Relaxed point defects in MgGa2GeN4 (I-42m)

Each is one defect in a periodic cell, named by the atoms that it adds and removes. Nearby atoms may have rearranged, and its site needn't be the most stable one. Unless it was free, the lattice is the bulk crystal's, which may come from another functional.

One interstitial He atom (Ga4Ge2HeMg2N8), relaxed in r2SCAN with the lattice free:
17
Lattice="2.2982 -2.2982 -4.4527 -2.2993 2.2993 -4.4539 4.6099 4.6099 0" pbc="T T T"
Ga 0.074 2.291 -6.726
Ga 2.311 4.527 -6.726
N 1.101 1.032 -5.586
N 3.57 3.5 -5.586
He 3.344 5.867 -5.525
Mg 2.328 2.274 -4.48
Ge 0.048 4.554 -4.487
Ge 4.662 4.549 -4.445
Mg 2.326 6.885 -4.425
N 3.569 1.033 -3.384
N 1.103 3.499 -3.346
N 5.715 3.496 -3.342
N 3.589 5.623 -3.309
Ga 0.04 2.261 -2.23
Ga 2.34 4.561 -2.23
N 1.278 1.201 -1.137
N 3.401 3.323 -1.137

One interstitial H atom (Ga16Ge8HMg8N32), relaxed in r2SCAN with the lattice free:
65
Lattice="-9.1927 0.0094 0.0136 4.5784 4.5784 8.8601 -0.0453 18.359 17.7202" pbc="T T T"
Mg -6.914 2.289 4.372
Mg -2.307 2.301 4.431
N -3.545 3.525 5.53
N 1.056 3.492 5.496
N -5.678 5.657 5.53
N -1.08 5.66 5.534
Ga -6.903 4.581 6.622
Ga -2.314 4.589 6.631
Ga -0.02 6.869 6.654
N -3.382 5.821 7.732
N 1.227 5.802 7.72
N -5.838 7.96 7.737
N -1.25 7.952 7.741
Mg -4.612 4.591 8.826
Mg 0.009 4.584 8.831
Ge -6.911 6.89 8.843
Ge -2.319 6.883 8.846
N 1.218 7.949 9.948
N -1.224 5.823 9.953
N 3.363 5.819 9.965
N -3.379 7.978 9.953
Ga -4.694 7.044 11.006
Ga 0 6.893 11.062
Ga -6.934 9.209 11.062
Ga -2.31 9.203 11.062
N -1.099 8.104 12.152
N 3.477 8.138 12.175
N 1.035 10.238 12.162
N -3.55 10.252 12.172
Ge -4.62 9.195 13.295
Ge -0.033 9.17 13.277
Mg -2.323 11.474 13.291
Mg 2.257 11.46 13.281
Ge -4.693 13.712 13.39
N -3.557 12.69 14.426
N 1.036 12.701 14.394
N -5.715 14.847 14.426
N -1.132 14.837 14.356
Ga -0.035 11.467 15.491
Ga -2.327 13.777 15.51
Ga 2.245 13.761 15.514
N -3.402 15.003 16.602
N 1.177 15.008 16.58
N -5.866 17.145 16.597
N -1.273 17.132 16.582
Mg -4.633 13.772 17.715
Mg -0.041 13.79 17.692
Ge -6.937 16.073 17.703
Ge -2.332 16.072 17.709
N -1.268 15.003 18.826
N 3.325 14.999 18.808
N -3.402 17.137 18.826
N 1.195 17.144 18.825
Ga -4.618 16.049 19.923
Ga -0.037 16.052 19.932
Ga -6.782 18.289 19.866
Ga -2.353 18.368 19.932
H 0.411 18.816 20.221
N 0.928 19.332 20.942
N -1.118 17.287 21.039
N 3.514 17.258 21.035
N -3.575 19.433 21.033
Ge -4.631 18.363 22.155
Ga -4.667 20.659 24.342
Ga -0.049 20.656 24.37

One interstitial Li atom (Ga16Ge8LiMg8N32), relaxed in r2SCAN with the lattice free:
65
Lattice="-9.1944 0.0167 0 4.5888 4.5888 8.8912 -0.0334 18.3887 17.7824" pbc="T T T"
Mg -6.899 2.313 4.427
Ge -9.197 4.611 4.443
N 1.069 3.523 5.543
N -3.524 3.55 5.548
N -5.662 5.688 5.548
N -1.05 5.642 5.592
Ga -6.9 4.616 6.638
Ga -2.3 4.589 6.682
Ga -4.623 6.911 6.682
Ga 0.003 6.892 6.682
N -3.375 5.836 7.763
N 1.231 5.814 7.767
N -5.851 7.99 7.767
N -1.245 7.967 7.763
Mg -4.604 4.608 8.877
Ge -6.907 6.91 8.869
Ge -2.31 6.902 8.882
N -1.24 5.832 9.999
N 3.369 5.84 9.988
N 1.205 7.947 9.988
N -3.38 7.972 9.999
Ga -4.594 6.903 11.107
Ga -0.026 6.9 11.107
Ga 2.288 9.095 11.104
Ga -2.312 9.185 11.107
Li -6.916 11.507 11.218
N -1.064 8.147 12.211
N 3.526 8.103 12.219
N -3.528 10.26 12.219
N 1.096 10.307 12.206
Ge 0.003 9.215 13.328
Mg -2.318 11.499 13.346
Ge -4.64 13.783 13.328
Mg 2.279 11.49 13.542
N -3.564 12.721 14.439
N -5.702 14.859 14.439
N -1.1 14.869 14.434
N 1.019 12.751 14.483
Ga -2.326 13.793 15.53
Ga 2.269 13.803 15.574
N -3.403 15.02 16.629
N -1.25 17.172 16.629
N 1.191 15.032 16.658
N -5.844 17.16 16.658
Ge -2.327 16.096 17.69
Mg -4.622 13.801 17.768
Mg -0.031 13.8 17.78
Ge -6.924 16.104 17.76
Mg -4.623 18.392 17.78
N -1.274 15.044 18.904
N 3.324 15.006 18.879
N -3.379 17.148 18.904
N 1.217 17.169 18.879
Ga 0.069 16.087 19.995
Ga 4.472 16.089 19.995
Ga -6.931 18.418 19.998
Ga -2.336 18.492 19.995
N -1.144 17.279 21.097
N 3.48 17.326 21.11
N 1.016 19.439 21.102
N -3.574 19.484 21.11
Ge -4.634 18.403 22.226
Mg -2.335 20.693 22.237
Ga -4.629 20.701 24.421
Ga -0.041 20.686 24.421

One interstitial C atom (CGa16Ge8Mg8N32), relaxed in r2SCAN with the lattice free:
65
Lattice="-0.0189 9.1401 -0.0121 4.5873 4.549 8.8654 18.4743 -0.0608 17.6977" pbc="T T T"
Ga 2.276 4.57 2.198
N 1.824 9.851 3.469
Mg 2.447 2.346 4.53
N 5.642 3.505 5.532
N 3.483 5.635 5.495
N 5.647 8.038 5.546
N 3.572 10.164 5.581
Ga 6.886 4.547 6.632
Ga 4.548 6.831 6.635
Ga 6.79 9.105 6.716
Ga 4.593 11.419 6.662
N 7.956 3.319 7.734
N 5.797 5.764 7.732
N 7.933 7.883 7.729
N 5.758 10.353 7.8
Ge 6.879 6.821 8.837
Ge 6.877 11.392 8.852
N 8.078 5.781 9.826
N 5.798 7.891 9.95
N 7.956 10.316 9.941
N 5.837 12.488 9.98
Ga 7.227 4.428 10.891
Ga 9.283 2.188 11.025
Ga 11.486 4.534 11.033
Ga 9.211 6.842 11.027
N 10.262 5.604 12.148
N 8.128 8.063 12.139
N 10.281 10.137 12.147
N 8.255 12.511 12.123
N 12.678 3.435 12.158
Ge 13.805 9.103 13.241
Ge 9.215 4.518 13.284
Mg 11.471 6.842 13.278
Ge 9.18 9.127 13.266
Mg 11.461 11.353 13.288
Ge 13.574 4.489 13.448
N 14.872 7.998 14.34
N 14.814 3.462 14.412
N 12.722 10.135 14.383
N 12.563 5.602 14.532
Ga 13.778 6.806 15.493
Ga 13.765 11.365 15.491
N 17.205 7.879 16.548
N 15.047 10.308 16.515
N 17.19 3.293 16.558
N 15.053 5.749 16.556
Mg 13.86 9.075 17.613
Ge 16.098 2.236 17.656
Mg 13.8 4.522 17.673
Mg 18.413 4.515 17.697
Ge 16.137 6.809 17.663
Mg 18.439 9.093 17.699
N 17.198 5.763 18.802
N 15.046 7.849 18.77
N 17.124 10.304 18.754
N 15.029 12.45 18.775
Ga 18.321 2.312 19.831
Ga 16.107 4.538 19.897
Ga 18.436 6.824 19.924
N 19.5 5.575 21.006
N 17.279 12.633 20.998
C 19.088 10.184 21.094
Mg 20.716 6.878 22.084
Ga 20.737 4.51 24.308
Ga 20.71 9.074 24.306

One interstitial F atom (FGa16Ge8Mg8N32, net moment 1 μB), relaxed in r2SCAN with the lattice free:
65
Lattice="-9.2256 0.0204 -0.0123 -4.6111 4.6111 8.8095 -0.017 18.4274 17.6189" pbc="T T T"
Ga -9.247 2.313 2.215
Mg -2.524 2.525 4.15
Mg -6.91 2.314 4.384
N -8.164 3.565 5.469
N -3.571 3.572 5.5
N -5.696 5.696 5.49
N -1.074 5.69 5.508
Ga -6.921 4.629 6.585
Ga -2.304 4.617 6.59
Ga -9.225 6.921 6.596
N -3.395 5.844 7.667
N -7.991 5.851 7.685
N -5.85 7.992 7.685
N -1.252 7.954 7.708
Mg -9.213 4.625 8.802
Mg -4.612 4.613 8.795
Ge -6.916 6.917 8.795
Ge -2.339 6.894 8.799
Mg -4.624 9.214 8.802
N -10.484 5.845 9.857
N -5.847 5.847 9.881
N -7.998 7.999 9.893
N -3.388 7.975 9.906
Ga -9.294 6.932 10.94
Ga -6.932 9.295 10.94
Ga -2.316 9.218 10.983
N -5.684 8.293 12.029
N -10.312 8.176 12.074
N -8.175 10.312 12.074
N -3.518 10.299 12.081
Ge -9.254 9.255 13.182
Ge -4.617 9.259 13.185
Mg -11.524 11.525 13.184
Mg -6.924 11.522 13.193
Ge -4.556 13.762 13.158
N -3.507 12.713 14.327
N -8.175 12.776 14.279
N -1.095 14.891 14.318
N -5.449 14.654 14.624
Ga -9.24 11.532 15.394
Ga -11.531 13.837 15.405
Ga -6.983 13.769 15.457
N -8.01 15.069 16.482
N -3.36 15.069 16.518
N -5.864 17.216 16.482
N -1.25 17.212 16.477
Mg -4.618 13.824 17.593
Ge -6.927 16.133 17.587
Ge -2.299 16.156 17.609
N -10.455 15.096 18.666
N -5.855 15.061 18.688
N -7.997 17.202 18.682
N -3.381 17.205 18.716
Ga -9.213 16.118 19.785
Ga -4.623 16.133 19.792
Ga -6.912 18.419 19.785
Ga -11.534 18.47 19.834
N -3.699 19.501 20.838
N -10.275 17.298 20.887
N -5.704 17.335 20.891
N -8.092 19.481 20.887
F -10.518 19.724 21.324
Ge -4.664 18.434 21.994
Ga -4.633 20.732 24.209
Ga -9.174 20.8 24.267

One interstitial O atom (Ga16Ge8Mg8N32O), relaxed in r2SCAN with the lattice free:
65
Lattice="-9.1791 0.0274 0.022 4.582 -4.5961 8.8381 18.3156 0.0057 17.6854" pbc="T T T"
Ga 2.273 -0.007 2.206
N -5.671 -1.049 3.309
N -1.38 -0.668 3.599
N 1.021 -1.037 5.511
N -3.588 -1.038 5.576
Ga -4.641 -2.296 6.626
Ga -0.032 -2.293 6.614
N -3.394 -3.359 7.722
N 1.203 -3.362 7.714
N 3.306 -1.254 7.681
N -1.256 -1.215 7.715
Mg 4.577 -0.065 8.735
Ge -2.322 -2.292 8.823
Ge 2.252 -2.278 8.823
Mg -0.029 0.026 8.829
Mg -0.008 -4.579 8.854
N -1.263 -3.352 9.949
N 3.328 -3.339 9.932
N 1.188 -1.213 9.944
N 5.799 -1.244 9.91
Ga 2.179 -4.476 11.029
Ga 4.556 -2.27 11.038
Ga 9.127 -2.286 11.028
Ga 6.903 -0.054 11.021
N 5.636 -3.501 12.138
N 8.092 -1.082 12.144
N 3.486 -1.041 12.144
N 0.979 -3.452 12.168
Ge 9.134 -4.591 13.257
Mg 6.855 -2.268 13.268
Mg 11.42 -2.267 13.258
Ge 4.551 0.028 13.262
Ge 9.127 0.008 13.256
Ge 4.568 -4.437 13.359
N 8.069 -3.516 14.374
N 5.623 -1.033 14.381
N 10.194 -1.047 14.379
N 3.489 -3.398 14.455
Ga 2.262 -4.559 15.466
Ga 6.84 -4.575 15.469
Ga 9.134 -2.279 15.474
Ga 13.744 -2.235 15.502
Ga 11.423 0.007 15.487
N 5.779 -3.328 16.575
N 10.382 -3.349 16.556
N 7.909 -1.201 16.575
N 12.509 -1.19 16.594
Ge 6.861 -2.281 17.686
Ge 11.465 -2.289 17.656
Mg 18.293 0.001 17.682
N 7.926 -3.463 18.664
N 12.515 -3.362 18.775
N 10.378 -1.224 18.771
N 14.982 -1.229 18.804
Ga 9.324 -2.559 19.659
Ga 6.841 -4.564 19.882
Ga 13.726 -2.286 19.898
O 17.393 -1.982 20.931
N 10.288 -3.618 20.957
N 14.776 -3.533 20.98
Mg 20.561 -2.297 22.064
Mg 15.954 -2.315 22.172
N 17.244 -3.554 23.236
N 12.632 -3.51 23.194
Ga 20.596 -4.587 24.298

One interstitial B atom (BGa16Ge8Mg8N32, net moment 1 μB), relaxed in r2SCAN with the lattice free:
65
Lattice="-9.1107 -0.0386 0.0003 4.5364 -4.5364 9.1261 18.222 0.0766 18.2522" pbc="T T T"
N -5.67 -1.067 3.407
N -1.019 -1.022 3.481
Ge -4.553 -0.036 4.515
N -3.503 -1.086 5.679
N 1.039 -1.141 5.65
Ga 2.305 -0.112 6.706
Ga -4.555 -2.289 6.829
Ga -0.031 -2.302 6.829
Ga -2.3 -0.034 6.829
N -3.355 -3.358 7.96
N 1.197 -3.349 7.984
N -1.231 -1.234 7.96
N 3.327 -1.204 7.984
Ge -2.293 -2.296 9.096
Ge 2.262 -2.276 9.115
N -1.218 -3.371 10.232
N 5.742 -1.182 10.232
N 3.316 -3.354 10.258
N 1.209 -1.198 10.258
Ga -2.312 -4.552 11.373
Ga -0.037 -2.277 11.373
Ga 4.562 -2.276 11.372
Ga 6.836 -0.001 11.372
Ga 2.312 -4.478 11.535
Ga 11.323 -0.036 11.534
N 1.014 -3.456 12.533
N 5.605 -3.47 12.536
N 3.51 -1.097 12.533
N 8.03 -1.045 12.536
Mg 2.262 -2.277 13.637
Ge 4.554 -4.521 13.714
Mg 6.818 -2.257 13.68
Ge 9.081 0.006 13.714
N 3.397 -3.5 14.776
N 8.058 -3.497 14.777
N 5.578 -1.017 14.777
N 10.238 -1.015 14.776
Ga 9.209 -2.281 15.832
Ga 13.537 -2.195 15.832
N 5.614 -3.461 16.694
N 8.021 -1.054 16.694
N 10.301 -3.303 17.11
N 12.446 -1.173 17.11
Ge 6.818 -2.257 17.403
Mg 4.564 -4.511 18.169
Ge 11.373 -2.238 18.241
Mg 9.072 -0.004 18.169
Mg 8.959 -4.398 18.303
Mg 13.788 -0.078 18.303
B 15.929 -2.219 19.322
N 12.451 -3.291 19.384
N 10.295 -1.185 19.384
N 7.776 -3.216 19.81
N 14.97 -1.261 19.81
Ga 13.575 -2.288 20.661
Ga 18.283 -2.149 20.661
N 10.194 -3.486 21.659
N 14.655 -3.493 21.733
Ge 9.077 -4.517 22.767
Mg 11.373 -2.238 22.763
Mg 15.929 -2.219 22.768
N 12.597 -3.373 23.903
N 17.138 -3.429 23.931
Ga 20.441 -4.364 24.958
Ga 15.935 -4.481 25.081

One interstitial Al atom (AlGa16Ge8Mg8N32, net moment 1 μB), relaxed in r2SCAN with the lattice free:
65
Lattice="-0.0965 9.2046 -0.0512 -4.612 4.6007 8.8927 -0.0636 18.3087 17.8006" pbc="T T T"
Mg -0.048 4.611 0.054
Ga -0.031 2.269 2.216
N -1.184 3.433 3.3
N -1.13 8.144 3.285
Ge -0.176 4.602 4.326
N -1.161 5.691 5.523
N -1.162 10.223 5.526
Ga -0.111 6.935 6.644
Ga -0.202 11.528 6.582
Ga -2.331 4.613 6.685
Ga -2.325 9.115 6.651
N -3.413 5.833 7.782
N -1.269 7.956 7.792
N -3.296 10.305 7.797
N -1.338 12.568 7.757
Ge -2.327 11.455 8.923
Mg -4.65 13.757 8.919
Ge -2.411 16.072 8.869
N -3.393 7.93 10.028
N -1.241 10.377 10.023
N -3.376 12.522 10.049
N -1.318 14.985 9.965
Ga -4.647 11.463 11.123
Ga -2.341 13.772 11.111
Ga -0.107 16.032 11.1
Ga -2.421 18.351 11.092
N -3.577 10.236 12.226
N -1.111 12.688 12.212
N -3.62 14.854 12.173
N -1.187 17.265 12.206
Mg -2.356 11.509 13.285
Ge -4.674 13.792 13.295
Mg -2.398 16.064 13.328
Ge -0.15 18.299 13.381
N -3.872 17.356 14.24
N -3.602 12.723 14.435
N -1.219 19.49 14.398
N -1.05 14.736 14.465
Ga -2.767 18.716 15.265
Ga -2.402 22.904 15.496
Ga -0.106 20.629 15.571
Ge -2.142 16.685 15.93
N -3.288 15.158 16.588
N -3.612 19.732 16.635
N -1.347 21.717 16.659
N -0.927 25.774 17.119
Mg -4.611 13.797 17.762
Mg -4.624 18.307 17.792
Ge -2.425 20.657 17.771
Al -2.339 25.074 18.146
N -1.342 19.541 18.858
N -3.527 21.715 18.859
N -3.409 17.063 18.989
N -1.331 23.968 19.141
Ga -4.743 25.225 20.012
Ga -2.464 27.524 19.977
Ga -2.488 22.823 20.087
N -3.612 19.404 21.108
N -3.708 23.954 21.148
Mg -2.444 25.208 22.178
Ge -4.719 27.493 22.176
Mg -2.497 29.773 22.22
N -3.648 26.427 23.32
N -3.628 21.84 23.393
Ga -4.518 29.652 24.475
